Relaxed structures from a DFT study of benzotriazole adsorbed on TiN(111), with a full layer of O in the places of the next N

They can include metastable forms and reference structures, such as a clean host or a free molecule. Learned potentials proposed many of the starting structures, and made any amorphous part.

A slab (C6H5N39O24Ti48), relaxed in r2SCAN+rVV10 with the first 48 atoms held:
122
Lattice="10.3475 0 0 -5.1737 8.9612 0 0 0 30" pbc="T T F"
O 1.725 0 5
O 6.898 0 5
O -0.862 1.494 5
O 4.311 1.494 5
O 1.725 2.987 5
O 6.898 2.987 5
O -0.862 4.481 5
O 4.311 4.481 5
O -3.449 5.974 5
O 1.725 5.974 5
O -0.862 7.468 5
O 4.311 7.468 5
Ti 3.449 0 5.95
Ti 8.623 0 5.95
Ti 0.862 1.494 5.95
Ti 6.036 1.494 5.95
Ti -1.725 2.987 5.95
Ti 3.449 2.987 5.95
Ti 0.862 4.481 5.95
Ti 6.036 4.481 5.95
Ti -1.725 5.974 5.95
Ti 3.449 5.974 5.95
Ti -4.311 7.468 5.95
Ti 0.862 7.468 5.95
N 0 0 7.17
N 5.174 0 7.17
N 2.587 1.494 7.17
N 7.761 1.494 7.17
N 0 2.987 7.17
N 5.174 2.987 7.17
N -2.587 4.481 7.17
N 2.587 4.481 7.17
N 0 5.974 7.17
N 5.174 5.974 7.17
N -2.587 7.468 7.17
N 2.587 7.468 7.17
Ti 1.725 0 8.389
Ti 6.898 0 8.389
Ti -0.862 1.494 8.389
Ti 4.311 1.494 8.389
Ti 1.725 2.987 8.389
Ti 6.898 2.987 8.389
Ti -0.862 4.481 8.389
Ti 4.311 4.481 8.389
Ti -3.449 5.974 8.389
Ti 1.725 5.974 8.389
Ti -0.862 7.468 8.389
Ti 4.311 7.468 8.389
N 8.628 0 9.612
N 0.863 1.488 9.613
N 6.035 1.496 9.618
N -1.718 2.978 9.594
N 3.459 3.002 9.595
N 0.865 4.485 9.617
N 6.036 4.487 9.617
N -1.727 5.98 9.616
N 3.456 5.976 9.614
N -4.309 7.466 9.606
N 0.846 7.468 9.596
N -1.729 8.957 9.616
Ti 2.613 1.533 10.78
Ti 7.784 1.497 10.826
Ti -0.01 2.971 10.819
Ti 5.165 3.014 10.835
Ti -2.563 4.447 10.789
Ti 2.615 4.482 10.834
Ti -0.012 5.994 10.837
Ti 2.544 7.465 10.779
Ti -0.012 8.944 10.831
Ti 5.202 6.02 10.886
Ti -2.636 7.473 10.882
Ti -5.144 8.919 10.866
N 1.757 0.047 12.011
N -0.865 1.501 12.046
N -3.419 5.929 12.023
N 4.254 7.467 12.007
N 4.309 1.505 12.061
N 1.738 2.997 12.05
N 6.907 2.986 12.062
N -0.86 4.471 12.063
N 4.314 4.483 12.066
N 1.719 5.983 12.061
N -0.859 7.469 12.066
N 1.712 8.956 12.055
Ti 3.411 0.005 13.222
Ti 0.891 1.473 13.177
Ti 6.056 4.528 13.224
Ti -1.762 5.987 13.223
Ti 3.476 6.009 13.218
Ti 3.464 8.932 13.186
Ti 6.05 1.506 13.33
Ti 0.863 4.495 13.322
Ti -1.717 3.012 13.358
Ti 3.456 2.993 13.366
Ti 0.872 7.481 13.371
O 5.187 0.005 14.235
O 7.765 1.494 14.216
O 0.004 2.984 14.243
O 5.17 2.972 14.241
O 2.578 4.466 14.24
O 0.016 5.973 14.236
O 2.589 7.472 14.241
O 2.575 1.507 14.257
O -2.582 4.476 14.255
O -5.171 8.955 14.285
O 5.175 5.982 14.391
O -2.573 7.456 14.38
Ti -4.311 7.5 14.913
H 1.364 1.924 16.552
N -3.91 8.884 16.742
N 0.776 1.157 16.855
N 5.434 8.024 16.909
C -0.567 1.145 17.078
H -1.271 3.198 17.107
C 4.275 8.736 17.115
C 8.821 2.149 17.182
H 2.689 7.269 17.22
C 2.95 8.318 17.242
C 7.172 0.352 17.333
C 7.515 1.719 17.305
H 6.721 2.455 17.339
H 6.125 0.08 17.389

A slab (C6H5N39O24Ti48), relaxed in r2SCAN+rVV10 with the first 48 atoms held:
122
Lattice="10.3475 0 0 -5.1737 8.9612 0 0 0 30" pbc="T T F"
O 1.725 0 5
O 6.898 0 5
O -0.862 1.494 5
O 4.311 1.494 5
O 1.725 2.987 5
O 6.898 2.987 5
O -0.862 4.481 5
O 4.311 4.481 5
O -3.449 5.974 5
O 1.725 5.974 5
O -0.862 7.468 5
O 4.311 7.468 5
Ti 3.449 0 5.95
Ti 8.623 0 5.95
Ti 0.862 1.494 5.95
Ti 6.036 1.494 5.95
Ti -1.725 2.987 5.95
Ti 3.449 2.987 5.95
Ti 0.862 4.481 5.95
Ti 6.036 4.481 5.95
Ti -1.725 5.974 5.95
Ti 3.449 5.974 5.95
Ti -4.311 7.468 5.95
Ti 0.862 7.468 5.95
N 0 0 7.17
N 5.174 0 7.17
N 2.587 1.494 7.17
N 7.761 1.494 7.17
N 0 2.987 7.17
N 5.174 2.987 7.17
N -2.587 4.481 7.17
N 2.587 4.481 7.17
N 0 5.974 7.17
N 5.174 5.974 7.17
N -2.587 7.468 7.17
N 2.587 7.468 7.17
Ti 1.725 0 8.389
Ti 6.898 0 8.389
Ti -0.862 1.494 8.389
Ti 4.311 1.494 8.389
Ti 1.725 2.987 8.389
Ti 6.898 2.987 8.389
Ti -0.862 4.481 8.389
Ti 4.311 4.481 8.389
Ti -3.449 5.974 8.389
Ti 1.725 5.974 8.389
Ti -0.862 7.468 8.389
Ti 4.311 7.468 8.389
N 3.458 0.016 9.596
N 0.865 1.493 9.617
N 6.034 1.5 9.615
N -1.727 2.992 9.611
N 3.456 2.99 9.616
N 0.851 4.481 9.595
N 6.034 4.482 9.606
N -1.73 5.972 9.614
N 3.454 5.974 9.616
N 0.866 7.471 9.618
N 6.034 7.461 9.615
N 3.456 8.947 9.595
Ti 5.165 0.025 10.834
Ti 2.613 1.5 10.832
Ti 7.782 1.456 10.781
Ti -0.009 3.007 10.827
Ti 2.546 4.482 10.788
Ti -0.01 5.957 10.818
Ti -2.568 7.511 10.778
Ti 2.613 7.467 10.841
Ti 5.162 8.942 10.832
Ti 5.203 3.034 10.886
Ti 7.709 4.483 10.866
Ti 5.2 5.934 10.881
N 6.924 2.938 12.009
N -0.854 4.483 12.045
N 4.256 4.484 12.022
N -3.422 6.028 12.009
N 1.736 0.003 12.059
N 4.312 1.495 12.067
N 9.488 1.48 12.054
N 1.717 2.994 12.061
N 1.719 5.971 12.064
N -0.861 7.484 12.05
N 4.312 7.468 12.066
N 1.734 8.96 12.064
Ti 6.06 1.536 13.222
Ti 3.477 3.025 13.22
Ti 8.591 2.986 13.177
Ti 3.487 5.946 13.23
Ti -1.756 5.992 13.184
Ti 6.053 7.436 13.222
Ti 0.863 1.507 13.322
Ti 0.879 7.473 13.332
Ti 3.45 0.007 13.378
Ti 8.629 0.013 13.354
Ti 0.881 4.492 13.358
O -0.002 0.014 14.238
O 2.576 1.48 14.238
O -0.003 2.988 14.238
O -0.003 5.973 14.215
O -2.579 7.467 14.241
O 2.578 7.476 14.239
O -0.007 8.946 14.238
O 7.776 1.502 14.263
O 2.581 4.478 14.255
O 7.752 4.485 14.282
O 5.16 2.994 14.37
O 5.177 5.976 14.397
Ti 6.069 4.473 14.922
H 8.582 2.222 16.486
N 7.005 3.45 16.732
N 8.298 3.136 16.823
N 6.879 4.763 16.916
H 0.796 3.635 17.048
C -1.288 4.24 17.051
C 0.087 4.446 17.142
C -2.219 5.298 17.113
C 0.487 5.76 17.279
H 1.546 5.985 17.303
C -1.796 6.621 17.253
C -0.434 6.826 17.331
H -2.504 7.439 17.251
H -0.055 7.838 17.398

A slab (C6H5N39O24Ti48), relaxed in r2SCAN+rVV10 with the first 48 atoms held:
122
Lattice="10.3475 0 0 -5.1737 8.9612 0 0 0 30" pbc="T T F"
O 1.725 0 5
O 6.898 0 5
O -0.862 1.494 5
O 4.311 1.494 5
O 1.725 2.987 5
O 6.898 2.987 5
O -0.862 4.481 5
O 4.311 4.481 5
O -3.449 5.974 5
O 1.725 5.974 5
O -0.862 7.468 5
O 4.311 7.468 5
Ti 3.449 0 5.95
Ti 8.623 0 5.95
Ti 0.862 1.494 5.95
Ti 6.036 1.494 5.95
Ti -1.725 2.987 5.95
Ti 3.449 2.987 5.95
Ti 0.862 4.481 5.95
Ti 6.036 4.481 5.95
Ti -1.725 5.974 5.95
Ti 3.449 5.974 5.95
Ti -4.311 7.468 5.95
Ti 0.862 7.468 5.95
N 0 0 7.17
N 5.174 0 7.17
N 2.587 1.494 7.17
N 7.761 1.494 7.17
N 0 2.987 7.17
N 5.174 2.987 7.17
N -2.587 4.481 7.17
N 2.587 4.481 7.17
N 0 5.974 7.17
N 5.174 5.974 7.17
N -2.587 7.468 7.17
N 2.587 7.468 7.17
Ti 1.725 0 8.389
Ti 6.898 0 8.389
Ti -0.862 1.494 8.389
Ti 4.311 1.494 8.389
Ti 1.725 2.987 8.389
Ti 6.898 2.987 8.389
Ti -0.862 4.481 8.389
Ti 4.311 4.481 8.389
Ti -3.449 5.974 8.389
Ti 1.725 5.974 8.389
Ti -0.862 7.468 8.389
Ti 4.311 7.468 8.389
N 8.629 0.001 9.615
N 0.861 1.488 9.617
N 6.038 1.493 9.618
N -1.715 2.974 9.595
N 3.455 2.999 9.594
N 0.862 4.483 9.617
N 6.036 4.487 9.612
N -1.726 5.982 9.613
N 3.454 5.978 9.613
N -4.311 7.472 9.606
N 0.848 7.47 9.596
N -1.73 8.959 9.617
Ti 2.607 1.534 10.788
Ti 7.784 1.496 10.836
Ti -0.008 2.969 10.83
Ti 5.162 3.009 10.82
Ti -2.561 4.447 10.778
Ti 2.61 4.483 10.824
Ti -0.008 5.997 10.838
Ti 2.544 7.471 10.786
Ti -0.014 8.943 10.83
Ti 5.201 6.024 10.872
Ti -2.637 7.474 10.877
Ti -5.147 8.921 10.883
N 1.75 0.048 12.026
N 4.31 4.478 12.048
N -3.417 5.93 12.005
N 4.26 7.476 12.015
N -0.863 1.499 12.065
N 4.31 1.505 12.057
N 1.735 2.994 12.06
N 6.909 2.981 12.05
N -0.862 4.473 12.06
N 1.714 5.983 12.058
N -0.858 7.472 12.062
N 1.717 8.957 12.065
Ti 3.41 0.004 13.217
Ti 0.883 1.468 13.223
Ti 6.066 4.511 13.183
Ti -1.759 5.984 13.21
Ti 3.464 6.015 13.187
Ti 3.475 8.936 13.222
Ti 6.047 1.502 13.328
Ti 0.866 4.498 13.321
Ti -1.711 3.004 13.363
Ti 3.446 2.989 13.364
Ti 0.874 7.484 13.371
O 5.183 0.007 14.236
O 7.752 1.509 14.234
O -0.004 3.003 14.239
O 5.166 2.985 14.226
O 7.752 4.48 14.228
O 0.008 5.977 14.238
O 2.588 7.458 14.247
O 2.593 1.504 14.251
O 2.594 4.477 14.252
O 5.188 5.972 14.296
O -0.007 0.03 14.402
O -2.584 7.467 14.382
Ti 6.022 7.466 14.884
H 3.363 5.303 16.842
N 4.714 6.796 16.852
N 6.044 6.825 16.902
N 4.329 5.536 17.033
C 6.512 5.543 17.106
H -1.676 5.684 17.057
C 5.392 4.693 17.178
C -2.537 5.036 17.163
H 4.65 2.657 17.303
C 6.803 2.823 17.345
H -1.433 3.218 17.286
C 5.511 3.312 17.301
C 7.929 3.667 17.285
H 6.959 1.752 17.391

A slab (C6H5N39O24Ti48), relaxed in r2SCAN+rVV10 with the first 48 atoms held:
122
Lattice="10.3475 0 0 -5.1737 8.9612 0 0 0 30" pbc="T T F"
O 1.725 0 5
O 6.898 0 5
O -0.862 1.494 5
O 4.311 1.494 5
O 1.725 2.987 5
O 6.898 2.987 5
O -0.862 4.481 5
O 4.311 4.481 5
O -3.449 5.974 5
O 1.725 5.974 5
O -0.862 7.468 5
O 4.311 7.468 5
Ti 3.449 0 5.95
Ti 8.623 0 5.95
Ti 0.862 1.494 5.95
Ti 6.036 1.494 5.95
Ti -1.725 2.987 5.95
Ti 3.449 2.987 5.95
Ti 0.862 4.481 5.95
Ti 6.036 4.481 5.95
Ti -1.725 5.974 5.95
Ti 3.449 5.974 5.95
Ti -4.311 7.468 5.95
Ti 0.862 7.468 5.95
N 0 0 7.17
N 5.174 0 7.17
N 2.587 1.494 7.17
N 7.761 1.494 7.17
N 0 2.987 7.17
N 5.174 2.987 7.17
N -2.587 4.481 7.17
N 2.587 4.481 7.17
N 0 5.974 7.17
N 5.174 5.974 7.17
N -2.587 7.468 7.17
N 2.587 7.468 7.17
Ti 1.725 0 8.389
Ti 6.898 0 8.389
Ti -0.862 1.494 8.389
Ti 4.311 1.494 8.389
Ti 1.725 2.987 8.389
Ti 6.898 2.987 8.389
Ti -0.862 4.481 8.389
Ti 4.311 4.481 8.389
Ti -3.449 5.974 8.389
Ti 1.725 5.974 8.389
Ti -0.862 7.468 8.389
Ti 4.311 7.468 8.389
N 3.45 0.001 9.611
N 8.624 0.003 9.608
N 0.864 1.495 9.61
N 6.036 1.496 9.609
N -1.725 2.99 9.608
N 3.45 2.988 9.61
N 0.863 4.482 9.61
N 6.036 4.482 9.609
N -1.724 5.976 9.609
N 3.45 5.976 9.609
N -4.31 7.47 9.608
N 0.864 7.469 9.608
Ti 0.002 0.001 10.822
Ti 5.177 0.002 10.818
Ti 2.588 1.496 10.82
Ti 7.761 1.497 10.818
Ti -0.002 2.987 10.816
Ti 5.174 2.991 10.822
Ti -2.587 4.483 10.821
Ti 2.591 4.483 10.816
Ti 0.001 5.979 10.82
Ti 5.177 5.979 10.819
Ti -2.587 7.469 10.82
Ti 2.589 7.473 10.818
N 1.726 0.004 12.059
N 6.898 0.001 12.059
N -0.859 1.497 12.058
N 4.311 1.498 12.06
N 1.727 2.988 12.06
N 6.9 2.989 12.058
N -0.861 4.482 12.057
N 4.312 4.48 12.059
N -3.447 5.976 12.06
N 1.724 5.978 12.055
N -0.86 7.47 12.059
N 4.314 7.47 12.055
Ti 3.458 0.007 13.294
Ti 8.631 0.013 13.289
Ti 0.868 1.5 13.312
Ti 6.048 1.506 13.298
Ti -1.723 2.998 13.299
Ti 3.46 2.996 13.328
Ti 0.866 4.487 13.303
Ti 6.041 4.497 13.298
Ti -1.725 5.987 13.306
Ti 3.459 5.989 13.284
Ti -4.306 7.479 13.295
Ti 0.872 7.481 13.313
O 0 0.001 14.234
O 5.177 0.003 14.229
O 2.589 1.494 14.226
O 7.762 1.494 14.232
O -0.002 2.988 14.225
O 5.174 2.987 14.228
O -2.586 4.481 14.231
O 2.583 4.485 14.208
O 0.004 5.972 14.206
O 5.17 5.979 14.239
O -2.586 7.468 14.233
O 2.593 7.47 14.232
N 2.982 5.62 17.028
H 3.803 6.197 16.951
H 1.49 8.14 17.012
N 1.955 3.73 17.113
N 3.125 4.27 17.059
C 1.01 4.73 17.117
C 1.67 5.971 17.062
C -0.398 7.104 17.118
C 0.982 7.185 17.061
H -0.979 8.018 17.114
H -0.897 3.714 17.201
C -0.385 4.668 17.168
H -2.154 5.863 17.202
C -1.071 5.867 17.168

A slab (C6H5N39O24Ti48), relaxed in rev-vdW-DF2 with the first 48 atoms held:
122
Lattice="10.362 0 0 -5.181 8.9737 0 0 0 30.042" pbc="T T F"
O 1.727 0 5.007
O 6.908 0 5.007
O -0.863 1.496 5.007
O 4.317 1.496 5.007
O 1.727 2.991 5.007
O 6.908 2.991 5.007
O -0.863 4.487 5.007
O 4.317 4.487 5.007
O -3.454 5.982 5.007
O 1.727 5.982 5.007
O -0.863 7.479 5.007
O 4.317 7.479 5.007
Ti 3.454 0 5.958
Ti 8.635 0 5.958
Ti 0.863 1.496 5.958
Ti 6.045 1.496 5.958
Ti -1.727 2.991 5.958
Ti 3.454 2.991 5.958
Ti 0.863 4.487 5.958
Ti 6.045 4.487 5.958
Ti -1.727 5.982 5.958
Ti 3.454 5.982 5.958
Ti -4.317 7.479 5.958
Ti 0.863 7.479 5.958
N 0 0 7.18
N 5.181 0 7.18
N 2.591 1.496 7.18
N 7.772 1.496 7.18
N 0 2.991 7.18
N 5.181 2.991 7.18
N -2.591 4.487 7.18
N 2.591 4.487 7.18
N 0 5.982 7.18
N 5.181 5.982 7.18
N -2.591 7.479 7.18
N 2.591 7.479 7.18
Ti 1.727 0 8.401
Ti 6.908 0 8.401
Ti -0.863 1.496 8.401
Ti 4.317 1.496 8.401
Ti 1.727 2.991 8.401
Ti 6.908 2.991 8.401
Ti -0.863 4.487 8.401
Ti 4.317 4.487 8.401
Ti -3.454 5.982 8.401
Ti 1.727 5.982 8.401
Ti -0.863 7.479 8.401
Ti 4.317 7.479 8.401
N 8.64 0 9.625
N 0.864 1.49 9.626
N 6.044 1.498 9.63
N -1.72 2.982 9.607
N 3.464 3.006 9.608
N 0.866 4.492 9.63
N 6.045 4.493 9.629
N -1.73 5.989 9.629
N 3.461 5.984 9.627
N -4.315 7.477 9.62
N 0.848 7.479 9.609
N -1.731 8.969 9.629
Ti 2.616 1.534 10.797
Ti 7.792 1.5 10.841
Ti -0.008 2.978 10.835
Ti 5.173 3.016 10.85
Ti -2.568 4.455 10.805
Ti 2.615 4.489 10.848
Ti 2.55 7.477 10.796
Ti -0.01 8.959 10.846
Ti -0.01 6.001 10.852
Ti 5.207 6.026 10.897
Ti -2.636 7.483 10.893
Ti -5.153 8.935 10.878
N 1.758 0.043 12.029
N -3.427 5.941 12.04
N 4.266 7.477 12.026
N -0.866 1.503 12.06
N 4.316 1.506 12.076
N 1.74 3.001 12.065
N 6.916 2.991 12.076
N -0.861 4.48 12.077
N 4.321 4.49 12.081
N 1.723 5.991 12.076
N -0.86 7.48 12.08
N 1.716 8.97 12.07
Ti 3.416 0.009 13.24
Ti 0.894 1.478 13.194
Ti 6.068 4.53 13.242
Ti -1.763 5.992 13.24
Ti 3.476 6.019 13.237
Ti 3.465 8.944 13.204
Ti 6.058 1.507 13.345
Ti 0.865 4.5 13.34
Ti -1.718 3.011 13.369
Ti 3.463 3 13.377
Ti 0.87 7.491 13.384
O 7.778 1.496 14.245
O 5.192 0.005 14.264
O 2.579 1.509 14.283
O 0.005 2.988 14.267
O 5.178 2.978 14.269
O -2.586 4.483 14.28
O 2.582 4.474 14.268
O 0.014 5.982 14.264
O 2.594 7.484 14.268
O -5.174 8.965 14.314
O 5.182 5.989 14.42
O -2.58 7.466 14.403
Ti -4.319 7.508 14.954
H 1.502 1.919 16.593
N -3.882 8.888 16.795
N 0.872 1.178 16.907
N 5.43 8.077 16.958
C -0.476 1.232 17.13
H -1.078 3.328 17.148
C 8.973 2.287 17.227
C 4.304 8.847 17.167
C 7.641 1.921 17.342
H 2.637 7.454 17.261
C 2.953 8.496 17.287
H 6.162 0.346 17.417
C 7.229 0.567 17.37
H 6.879 2.702 17.366

A slab (C6H5N39O24Ti48), relaxed in vdW-DF2 with the first 48 atoms held:
122
Lattice="10.6041 0 0 -5.3021 9.1834 0 0 0 30.744" pbc="T T F"
O 1.768 0 5.124
O 7.069 0 5.124
O -0.883 1.531 5.124
O 4.418 1.531 5.124
O 1.768 3.061 5.124
O 7.069 3.061 5.124
O -0.883 4.592 5.124
O 4.418 4.592 5.124
O -3.535 6.122 5.124
O 1.768 6.122 5.124
O -0.883 7.653 5.124
O 4.418 7.653 5.124
Ti 3.534 0 6.098
Ti 8.837 0 6.098
Ti 0.883 1.531 6.098
Ti 6.186 1.531 6.098
Ti -1.768 3.061 6.098
Ti 3.534 3.061 6.098
Ti 0.883 4.592 6.098
Ti 6.186 4.592 6.098
Ti -1.768 6.122 6.098
Ti 3.534 6.122 6.098
Ti -4.418 7.653 6.098
Ti 0.883 7.653 6.098
N 0 0 7.348
N 5.302 0 7.348
N 2.651 1.531 7.348
N 7.953 1.531 7.348
N 0 3.061 7.348
N 5.302 3.061 7.348
N -2.651 4.592 7.348
N 2.651 4.592 7.348
N 0 6.122 7.348
N 5.302 6.122 7.348
N -2.651 7.653 7.348
N 2.651 7.653 7.348
Ti 1.768 0 8.597
Ti 7.069 0 8.597
Ti -0.883 1.531 8.597
Ti 4.418 1.531 8.597
Ti 1.768 3.061 8.597
Ti 7.069 3.061 8.597
Ti -0.883 4.592 8.597
Ti 4.418 4.592 8.597
Ti -3.535 6.122 8.597
Ti 1.768 6.122 8.597
Ti -0.883 7.653 8.597
Ti 4.418 7.653 8.597
N 8.839 0 9.848
N -1.761 3.053 9.825
N 3.544 3.075 9.827
N -4.415 7.652 9.838
N 0.868 7.653 9.827
N 0.884 1.528 9.85
N 6.185 1.532 9.857
N 0.885 4.595 9.857
N 6.187 4.596 9.854
N -1.769 6.126 9.854
N 3.539 6.123 9.851
N -1.77 9.181 9.854
Ti 7.984 1.544 11.094
Ti 2.685 1.583 11.057
Ti -0.021 3.04 11.088
Ti 5.281 3.09 11.101
Ti -2.621 4.545 11.065
Ti 2.684 4.582 11.1
Ti -0.008 6.152 11.107
Ti 2.595 7.648 11.05
Ti -5.264 9.126 11.14
Ti -0.007 9.155 11.098
Ti 5.34 6.185 11.157
Ti -2.717 7.656 11.159
N 1.805 0.055 12.296
N -0.885 1.538 12.341
N 1.783 3.068 12.348
N -3.502 6.071 12.31
N 4.354 7.651 12.289
N 1.755 9.175 12.347
N 4.414 1.545 12.354
N 7.081 3.063 12.355
N -0.887 4.579 12.361
N 4.42 4.592 12.36
N 1.761 6.132 12.351
N -0.88 7.654 12.362
Ti 0.907 1.496 13.496
Ti 6.205 4.646 13.533
Ti -1.811 6.145 13.541
Ti 3.563 6.161 13.521
Ti -1.811 9.179 13.536
Ti 3.559 9.153 13.494
Ti 6.2 1.544 13.619
Ti 0.882 4.604 13.613
Ti -1.761 3.086 13.772
Ti 3.537 3.061 13.79
Ti 0.89 7.667 13.774
O 2.647 1.547 14.587
O 7.964 1.545 14.561
O 5.287 3.049 14.58
O -0.011 3.057 14.589
O -2.645 4.582 14.599
O 2.651 4.573 14.58
O 0.024 6.133 14.578
O 2.646 7.657 14.574
O 0.021 9.18 14.577
O 5.311 9.158 14.634
O 5.31 6.149 14.735
O -2.659 7.651 14.739
Ti -4.425 7.675 15.293
N 1.138 0.108 17.325
N 5.644 8.205 17.34
H 0.754 2.106 17.394
N 0.351 1.187 17.538
H 3.121 6.805 17.48
C 3.128 7.879 17.607
C 4.328 8.609 17.572
C 9.629 0.838 17.682
H 1.003 8.097 17.741
C 1.955 8.611 17.75
C 8.447 1.577 17.826
C 7.266 0.843 17.852
H 6.322 1.367 17.916
H 8.448 2.658 17.864
